Relaxed crystal structures

TiPtSn (F-43m), relaxed in r2SCAN:
{"group": "F-43m", "cell": {"a": 6.188}, "sites": [["Ti", "4a", 0, 0, 0], ["Pt", "4c", 0.25, 0.25, 0.25], ["Sn", "4b", 0.5, 0.5, 0.5]]}

LiPtAl (F-43m), relaxed in r2SCAN:
{"group": "F-43m", "cell": {"a": 5.844}, "sites": [["Li", "4a", 0, 0, 0], ["Pt", "4c", 0.25, 0.25, 0.25], ["Al", "4b", 0.5, 0.5, 0.5]]}
